Relaxed crystal structures

WRe3 (P63/mmc), relaxed in r2SCAN:
{"group": "P6_3/mmc", "cell": {"a": 5.538, "c": 4.531}, "sites": [["W", "2c", "1/3", "2/3", 0.25], ["Re", "6h", 0.8338, 0.6676, 0.25]]}

V3W (R-3m), relaxed in PBEsol:
{"group": "R-3m", "cell": {"a": 8.457, "c": 2.649}, "sites": [["W", "3a", 0, 0, 0], ["V", "9e", 0.5, 0, 0]]}

WTc3 (P42/mmc), relaxed in r2SCAN:
{"group": "P4_2/mmc", "cell": {"a": 4.896, "c": 4.962}, "sites": [["W", "2e", 0, 0, 0.25], ["Tc", "2c", 0, 0.5, 0], ["Tc", "4k", 0.2487, 0.5, 0.5]]}

Nb3W (Cmme), relaxed in r2SCAN:
{"group": "Cmme", "cell": {"a": 3.251, "b": 4.572, "c": 18.737}, "sites": [["W", "4g", 0, 0.25, 0.0576], ["Nb", "4g", 0, 0.25, 0.8211], ["Nb", "4g", 0, 0.25, 0.3072], ["Nb", "4g", 0, 0.25, 0.5643]]}

Nb3W (P4/mmm), relaxed in r2SCAN:
{"group": "P4/mmm", "cell": {"a": 3.25, "c": 19.742}, "sites": [["W", "1a", 0, 0, 0], ["W", "2h", 0.5, 0.5, 0.0785], ["Nb", "2g", 0, 0, 0.1597], ["Nb", "2h", 0.5, 0.5, 0.2449], ["Nb", "2g", 0, 0, 0.3297], ["Nb", "2h", 0.5, 0.5, 0.4147], ["Nb", "1b", 0, 0, 0.5]]}

Nb3W (Cmme), relaxed in r2SCAN:
{"group": "Cmme", "cell": {"a": 3.248, "b": 4.54, "c": 37.818}, "sites": [["W", "4g", 0, 0.25, 0.0291], ["W", "4g", 0, 0.25, 0.913], ["Nb", "4g", 0, 0.25, 0.1474], ["Nb", "4g", 0, 0.25, 0.7885], ["Nb", "4g", 0, 0.25, 0.2755], ["Nb", "4g", 0, 0.25, 0.6603], ["Nb", "4g", 0, 0.25, 0.4038], ["Nb", "4g", 0, 0.25, 0.5321]]}

Nb3W (Fm-3m), relaxed in PBEsol:
{"group": "Fm-3m", "cell": {"a": 6.471}, "sites": [["W", "4a", 0, 0, 0], ["Nb", "4b", 0.5, 0.5, 0.5], ["Nb", "8c", 0.25, 0.25, 0.25]]}

Nb3W (Cmmm), relaxed in r2SCAN:
{"group": "Cmmm", "cell": {"a": 3.247, "b": 4.553, "c": 28.289}, "sites": [["W", "2a", 0, 0, 0], ["W", "4l", 0, 0.5, 0.0772], ["Nb", "4k", 0, 0, 0.158], ["Nb", "4l", 0, 0.5, 0.2435], ["Nb", "4k", 0, 0, 0.3289], ["Nb", "4l", 0, 0.5, 0.4144], ["Nb", "2d", 0, 0, 0.5]]}
